Relaxed structures from a DFT study of Ir on Al's site at the intrinsic stacking fault on (111) in Al (Fm-3m)

They can include metastable forms, forms that only their symmetry keeps from distorting, and reference structures, such as a clean host or a free molecule. Many lattices were held, and may come from another functional. Learned potentials proposed many of the starting structures, and made any amorphous part.

A periodic cell with the fault and a point defect at one site (131 Al and 1 Ir atoms), relaxed in r2SCAN:
132
Lattice="8.4618 -4.8854 0 0 9.7708 0 0 0 25.3872" pbc="T T T"
Al 5.642 -3.256 2.29
Al 8.46 -3.256 2.291
Al 4.234 -0.816 2.292
Al 7.05 -0.815 2.29
Al 2.823 1.63 2.291
Al 5.641 1.63 2.29
Al 1.41 4.075 2.292
Al 4.232 4.07 2.29
Al 7.048 4.069 2.292
Al 0.001 6.514 2.29
Al 2.819 6.514 2.29
Al 1.41 8.954 2.291
Al 2.824 -1.628 4.603
Al 5.64 -1.628 4.6
Al 1.41 0.814 4.624
Al 4.232 0.811 4.603
Al 7.051 0.814 4.59
Al 0.002 3.26 4.603
Al 2.818 3.26 4.603
Al 5.642 3.257 4.6
Al 8.458 3.258 4.603
Al 1.41 5.699 4.6
Al 4.231 5.7 4.59
Al 7.05 5.696 4.603
Al 7.053 -2.444 6.904
Al -0.001 0 6.943
Al 2.821 0 6.943
Al 5.647 0 6.908
Al 8.459 0.005 6.908
Al 1.41 2.443 6.943
Al 4.229 2.442 6.904
Al 7.048 2.438 6.908
Al 2.823 4.89 6.908
Al 5.635 4.885 6.908
Al 1.41 7.33 6.904
Al 4.234 7.323 6.908
Al 5.674 -3.276 9.221
Al 4.277 -0.841 9.193
Al 7.084 -0.833 9.221
Al 5.609 1.61 9.221
Al 7.005 4.044 9.193
Al 1.41 4.125 9.193
Al 4.198 4.052 9.221
Al 0 6.551 9.221
Al 2.821 6.551 9.221
Al 1.41 -0.785 9.259
Al 0.025 1.614 9.259
Al 2.796 1.614 9.259
Ir 1.41 0.814 11.433
Al 7.11 -4.097 11.505
Al 2.814 -1.565 11.505
Al 5.646 -1.631 11.505
Al 4.172 0.788 11.505
Al 7.051 0.814 11.51
Al 0.052 3.219 11.505
Al 2.769 3.219 11.505
Al 5.636 3.254 11.505
Al 1.41 5.705 11.505
Al 4.231 5.7 11.51
Al 0.007 8.206 11.505
Al 5.666 -3.272 13.8
Al 1.41 -0.78 13.764
Al 4.264 -0.834 13.835
Al 7.077 -0.828 13.8
Al 0.03 1.611 13.764
Al 2.791 1.611 13.764
Al 5.616 1.613 13.8
Al 1.41 4.11 13.835
Al 4.205 4.057 13.8
Al 7.018 4.052 13.835
Al -0.001 6.543 13.8
Al 2.821 6.543 13.8
Al 7.053 -4.07 16.129
Al 2.819 -1.628 16.129
Al 5.649 -1.633 16.124
Al 1.41 0.814 16.09
Al 4.23 0.815 16.129
Al 7.051 0.814 16.113
Al 0 3.255 16.129
Al 2.821 3.255 16.129
Al 5.633 3.252 16.124
Al 1.41 5.709 16.124
Al 4.231 5.7 16.113
Al 0.002 8.143 16.129
Al 4.231 -2.443 18.427
Al 7.049 -2.441 18.437
Al 0 0 18.429
Al 2.821 0 18.429
Al 5.642 0 18.427
Al 1.41 2.443 18.429
Al 4.233 2.444 18.437
Al 7.051 2.442 18.427
Al 0 4.886 18.427
Al 2.821 4.886 18.427
Al 5.641 4.886 18.427
Al 1.41 7.325 18.437
Al 5.639 -3.256 20.746
Al 8.457 -3.254 20.748
Al 4.232 -0.815 20.743
Al 7.05 -0.813 20.746
Al 2.825 1.631 20.748
Al 5.643 1.629 20.746
Al 1.41 4.072 20.743
Al 4.233 4.072 20.746
Al 7.051 4.071 20.743
Al 0 6.512 20.746
Al 2.821 6.512 20.746
Al 1.41 8.951 20.748
Al 5.639 -1.627 23.055
Al 8.46 -1.624 23.053
Al 1.41 0.814 23.061
Al 4.236 0.814 23.053
Al 7.051 0.814 23.057
Al 2.823 3.262 23.053
Al 5.644 3.258 23.055
Al 8.459 3.253 23.053
Al 1.41 5.697 23.055
Al 4.231 5.7 23.057
Al 7.046 5.699 23.053
Al 2.824 8.138 23.053
Al 4.231 -2.441 25.37
Al 7.053 -2.444 25.365
Al 2.824 -0.002 25.365
Al 5.64 -0.001 25.37
Al 1.41 2.447 25.365
Al 4.229 2.442 25.365
Al 7.051 2.445 25.37
Al 0.002 4.885 25.37
Al 2.819 4.885 25.37
Al 5.643 4.884 25.37
Al 8.458 4.883 25.365
Al 1.41 7.33 25.365

A periodic cell with the fault and a point defect at one site (131 Al and 1 Ir atoms), relaxed in r2SCAN:
132
Lattice="8.4618 -4.8854 0 0 9.7708 0 0 0 25.3872" pbc="T T T"
Al 5.641 -3.257 2.286
Al 8.461 -3.26 2.298
Al 4.235 -0.814 2.298
Al 7.052 -0.815 2.293
Al 2.821 1.628 2.318
Al 5.642 1.625 2.298
Al 1.413 4.074 2.298
Al 4.229 4.074 2.298
Al 7.051 4.071 2.293
Al 0 6.514 2.286
Al 2.821 6.515 2.293
Al 1.407 8.957 2.298
Al 2.821 -1.624 4.594
Al 5.646 -1.632 4.601
Al 1.409 0.814 4.635
Al 4.232 0.814 4.635
Al 7.057 0.812 4.601
Al 0.004 3.255 4.594
Al 2.821 3.258 4.635
Al 5.637 3.255 4.594
Al 8.457 3.253 4.601
Al 1.409 5.705 4.601
Al 4.232 5.705 4.601
Al 7.046 5.698 4.601
Al 7.083 -2.46 6.916
Al 4.23 -2.407 6.916
Al 2.821 0.032 6.944
Al 5.681 -0.023 6.901
Al 1.438 2.427 6.944
Al 4.203 2.427 6.944
Al 7.02 2.426 6.916
Al 0.031 4.866 6.916
Al 2.821 4.932 6.901
Al 5.611 4.866 6.916
Al 8.422 4.862 6.901
Al 1.411 7.364 6.916
Ir 2.821 1.628 9.124
Al 5.641 -3.257 9.196
Al 1.44 -0.759 9.193
Al 4.201 -0.759 9.193
Al 7.056 -0.817 9.192
Al 0.062 1.626 9.193
Al 5.579 1.626 9.193
Al 1.443 4.018 9.193
Al 4.198 4.018 9.193
Al 7.047 4.069 9.192
Al 0 6.514 9.196
Al 2.821 6.519 9.192
Al 7.077 -4.055 11.478
Al 5.614 -1.614 11.478
Al 8.426 -1.608 11.505
Al 1.441 0.832 11.451
Al 4.2 0.832 11.451
Al 7.026 0.831 11.478
Al 2.821 3.222 11.451
Al 5.677 3.278 11.505
Al 1.409 5.669 11.478
Al 4.232 5.669 11.478
Al 2.821 8.101 11.505
Al 0.027 8.156 11.478
Al 5.641 -3.257 13.804
Al 1.414 -0.815 13.818
Al 4.227 -0.815 13.818
Al 7.044 -0.81 13.812
Al 0.001 1.632 13.818
Al 2.821 1.628 13.781
Al 5.64 1.632 13.818
Al 1.408 4.069 13.818
Al 4.234 4.069 13.818
Al 7.059 4.076 13.812
Al 0 6.514 13.804
Al 2.821 6.505 13.812
Al 7.051 -4.07 16.129
Al 5.64 -1.629 16.129
Al 8.457 -1.626 16.136
Al 1.409 0.814 16.13
Al 4.232 0.814 16.13
Al 7.052 0.815 16.129
Al 2.821 3.258 16.13
Al 5.646 3.259 16.136
Al 1.409 5.699 16.129
Al 4.232 5.699 16.129
Al 0.001 8.142 16.129
Al 2.821 8.137 16.136
Al 7.051 -2.441 18.437
Al 0 0 18.434
Al 2.821 -0.006 18.439
Al 5.641 0 18.434
Al 8.46 0 18.437
Al 1.405 2.445 18.439
Al 4.236 2.445 18.439
Al 7.052 2.444 18.437
Al 2.821 4.886 18.434
Al 5.643 4.885 18.437
Al 1.411 7.327 18.437
Al 4.23 7.327 18.437
Al 8.458 -3.257 20.749
Al 4.233 -0.818 20.749
Al 5.645 1.629 20.749
Al 1.408 4.075 20.749
Al 4.233 4.075 20.749
Al 1.408 8.953 20.749
Al 5.641 -3.257 20.752
Al 7.049 -0.813 20.751
Al 2.821 1.628 20.756
Al 7.053 4.072 20.751
Al 0 6.514 20.752
Al 2.821 6.512 20.751
Al 7.053 -4.072 23.062
Al 2.821 -1.627 23.059
Al 5.641 -1.627 23.062
Al 1.407 0.812 23.06
Al 4.234 0.812 23.06
Al 7.05 0.813 23.062
Al 0.002 3.256 23.059
Al 2.821 3.261 23.06
Al 5.64 3.256 23.059
Al 1.412 5.699 23.062
Al 4.23 5.699 23.062
Al 0 8.144 23.062
Al 7.052 -2.441 25.373
Al 2.821 -0.002 25.373
Al 5.644 -0.002 25.375
Al 8.461 -0.001 25.373
Al 1.409 2.444 25.373
Al 4.232 2.444 25.373
Al 7.051 2.444 25.373
Al 2.821 4.889 25.375
Al 5.642 4.884 25.373
Al 8.459 4.884 25.375
Al 1.412 7.328 25.373
Al 4.229 7.328 25.373

A periodic cell with the fault and a point defect at one site (131 Al and 1 Ir atoms), relaxed in r2SCAN:
132
Lattice="8.4618 -4.8854 0 0 9.7708 0 0 0 25.3872" pbc="T T T"
Al 7.082 -2.458 -0.002
Al 4.229 -2.409 -0.002
Al 2.821 0.034 0.037
Al 1.44 2.426 0.037
Al 4.202 2.426 0.037
Al 7.021 2.427 -0.002
Al 0.029 4.867 -0.002
Al 5.612 4.867 -0.002
Al 1.412 7.362 -0.002
Al 5.641 -3.257 2.281
Al 1.44 -0.763 2.281
Al 4.201 -0.763 2.281
Al 7.052 -0.814 2.281
Al 0.059 1.628 2.281
Ir 2.821 1.628 2.285
Al 5.582 1.628 2.281
Al 1.44 4.02 2.281
Al 4.201 4.02 2.281
Al 7.051 4.071 2.281
Al 0 6.514 2.281
Al 2.821 6.514 2.281
Al 1.438 0.83 4.525
Al 4.203 0.83 4.525
Al 2.821 3.225 4.525
Al 7.082 -4.056 4.563
Al 5.612 -1.61 4.563
Al 8.426 -1.608 4.579
Al 7.021 0.83 4.563
Al 5.677 3.278 4.579
Al 1.412 5.665 4.563
Al 4.229 5.665 4.563
Al 2.821 8.101 4.579
Al 0.029 8.161 4.563
Al 2.821 -0.001 6.843
Al 1.41 2.443 6.843
Al 4.232 2.443 6.843
Al 7.047 -2.441 6.878
Al 0.004 0.002 6.883
Al 5.637 0.002 6.883
Al 8.458 0.003 6.878
Al 7.056 2.445 6.878
Al 2.821 4.881 6.883
Al 5.645 4.889 6.878
Al 1.41 7.323 6.878
Al 4.232 7.323 6.878
Al 5.641 -3.257 9.186
Al 8.46 -3.255 9.176
Al 4.23 -0.817 9.176
Al 7.05 -0.814 9.18
Al 2.821 1.628 9.162
Al 5.643 1.631 9.176
Al 1.407 4.071 9.176
Al 4.234 4.071 9.176
Al 7.053 4.072 9.18
Al 0 6.514 9.186
Al 2.821 6.512 9.18
Al 1.412 8.954 9.176
Al 5.642 -1.627 11.496
Al 8.46 -1.628 11.497
Al 1.406 0.812 11.495
Al 4.235 0.812 11.495
Al 7.051 0.812 11.496
Al 2.821 3.262 11.495
Al 5.643 3.258 11.497
Al 8.46 3.259 11.496
Al 1.413 5.7 11.496
Al 4.229 5.7 11.496
Al 7.052 5.698 11.496
Al 2.821 8.141 11.497
Al 5.641 -3.257 13.829
Al 8.458 -3.257 13.827
Al 4.232 -0.818 13.827
Al 7.053 -0.815 13.829
Al 2.821 1.628 13.835
Al 5.645 1.629 13.827
Al 1.408 4.074 13.827
Al 4.233 4.074 13.827
Al 7.05 4.07 13.829
Al 0 6.514 13.829
Al 2.821 6.515 13.829
Al 1.409 8.953 13.827
Al 2.821 -1.627 16.146
Al 5.642 -1.627 16.149
Al 1.407 0.812 16.147
Al 4.234 0.812 16.147
Al 7.051 0.813 16.149
Al 0.001 3.256 16.146
Al 2.821 3.261 16.147
Al 5.64 3.256 16.146
Al 8.461 3.258 16.149
Al 1.412 5.7 16.149
Al 4.229 5.7 16.149
Al 7.052 5.698 16.149
Al 4.229 -2.443 18.454
Al 7.052 -2.441 18.454
Al 2.821 -0.003 18.454
Al 5.646 -0.003 18.455
Al 1.408 2.444 18.454
Al 4.233 2.444 18.454
Al 7.051 2.444 18.454
Al -0.001 4.884 18.454
Al 2.821 4.89 18.455
Al 5.642 4.884 18.454
Al 8.457 4.883 18.455
Al 1.412 7.328 18.454
Al 5.641 -3.257 20.758
Al 1.407 -0.813 20.77
Al 4.235 -0.813 20.77
Al 7.052 -0.815 20.766
Al -0.001 1.625 20.77
Al 2.821 1.628 20.785
Al 5.642 1.625 20.77
Al 1.413 4.074 20.77
Al 4.228 4.074 20.77
Al 7.051 4.071 20.766
Al 0 6.514 20.758
Al 2.821 6.514 20.766
Al 2.821 -1.623 23.068
Al 5.645 -1.632 23.072
Al 1.41 0.814 23.109
Al 4.231 0.814 23.109
Al 7.056 0.813 23.072
Al 0.005 3.254 23.068
Al 2.821 3.257 23.109
Al 5.637 3.254 23.068
Al 8.458 3.254 23.072
Al 1.409 5.705 23.072
Al 4.232 5.705 23.072
Al 7.047 5.698 23.072
Al 5.677 -0.021 25.369
Al 2.821 4.927 25.369
Al 8.426 4.865 25.369

A periodic cell with the fault and a point defect at one site (131 Al and 1 Ir atoms), relaxed in r2SCAN:
132
Lattice="8.4618 -4.8854 0 0 9.7708 0 0 0 25.3872" pbc="T T T"
Al 1.381 -0.797 2.22
Al 0 1.594 2.22
Al 7.081 4.088 2.22
Al 5.606 -3.237 2.275
Al 4.201 -0.799 2.259
Al 7.053 -0.848 2.259
Al 2.856 1.649 2.275
Al 5.67 1.647 2.259
Al 1.408 4.037 2.259
Al 4.261 4.086 2.259
Al 0 6.473 2.275
Al 2.792 6.532 2.259
Al 7.052 -4.071 4.533
Al 1.41 0.814 4.533
Al 0 8.143 4.533
Al 2.816 -1.626 4.574
Al 5.637 -1.625 4.571
Al 4.236 0.817 4.571
Al 7.051 0.809 4.571
Al 0 3.251 4.574
Al 2.825 3.26 4.571
Al 5.646 3.26 4.574
Al 1.411 5.694 4.571
Al 4.226 5.702 4.571
Al 4.23 -2.442 6.881
Al 7.048 -2.442 6.877
Al 0 0 6.861
Al 2.823 0.003 6.877
Al 5.641 0 6.888
Al 1.414 2.443 6.877
Al 4.232 2.443 6.881
Al 7.053 2.439 6.877
Al 0 4.884 6.881
Al 2.821 4.885 6.888
Al 5.639 4.888 6.877
Al 1.409 7.325 6.877
Al 5.637 -3.255 9.183
Al 1.414 -0.816 9.183
Al 4.231 -0.816 9.184
Al 7.053 -0.814 9.184
Al 0 1.633 9.183
Al 2.825 1.631 9.183
Al 5.64 1.629 9.184
Al 1.409 4.072 9.184
Al 4.231 4.07 9.184
Al 7.048 4.069 9.183
Al 0 6.509 9.183
Al 2.822 6.515 9.184
Al 7.049 -4.069 11.504
Al 2.821 -1.629 11.503
Al 5.64 -1.629 11.502
Al 1.413 0.816 11.504
Al 4.231 0.815 11.502
Al 7.052 0.814 11.502
Al 0 3.258 11.503
Al 2.822 3.256 11.502
Al 5.64 3.257 11.503
Al 1.409 5.699 11.502
Al 4.231 5.701 11.502
Al 0 8.139 11.504
Al 5.64 -3.257 13.835
Al 1.413 -0.816 13.834
Al 4.231 -0.815 13.836
Al 7.052 -0.814 13.836
Al 0 1.632 13.834
Al 2.821 1.629 13.835
Al 5.64 1.629 13.836
Al 1.409 4.072 13.836
Al 4.231 4.07 13.836
Al 7.049 4.069 13.834
Al 0 6.513 13.835
Al 2.822 6.514 13.836
Al 7.048 -4.069 16.155
Al 2.825 -1.631 16.155
Al 5.64 -1.629 16.154
Al 1.414 0.816 16.155
Al 4.231 0.816 16.154
Al 7.053 0.814 16.154
Al 0 3.262 16.155
Al 2.822 3.256 16.154
Al 5.637 3.255 16.155
Al 1.409 5.699 16.154
Al 4.231 5.701 16.154
Al 0 8.138 16.155
Al 4.232 -2.443 18.457
Al 7.053 -2.439 18.461
Al 0 0 18.477
Al 2.823 -0.003 18.461
Al 5.641 0 18.45
Al 1.409 2.446 18.461
Al 4.23 2.442 18.457
Al 7.048 2.442 18.461
Al 0 4.886 18.457
Al 2.821 4.885 18.45
Al 5.639 4.883 18.461
Al 1.414 7.328 18.461
Al 5.646 -3.26 20.764
Al 1.41 -0.814 20.805
Al 4.236 -0.817 20.767
Al 7.051 -0.809 20.767
Al 0 1.628 20.805
Al 2.816 1.626 20.764
Al 5.637 1.625 20.767
Al 1.411 4.077 20.767
Al 4.226 4.069 20.767
Al 7.052 4.071 20.805
Al 0 6.52 20.764
Al 2.825 6.511 20.767
Al 7.081 -4.088 23.118
Al 2.856 -1.649 23.063
Al 5.67 -1.647 23.079
Al 1.381 0.797 23.118
Al 4.201 0.799 23.079
Al 7.053 0.848 23.079
Al 2.792 3.238 23.079
Al 5.606 3.237 23.063
Al 0 3.298 23.063
Al 1.408 5.733 23.079
Al 4.261 5.684 23.079
Al 0 8.176 23.118
Al 7.081 -2.494 25.363
Al 4.231 -2.443 25.363
Ir 0 0 25.363
Al 2.761 0 25.363
Al 5.641 0 25.363
Al 1.381 2.391 25.363
Al 4.231 2.443 25.363
Al 7.081 2.494 25.363
Al 0 4.885 25.363
Al 2.821 4.885 25.363
Al 5.701 4.885 25.363
Al 1.381 7.38 25.363
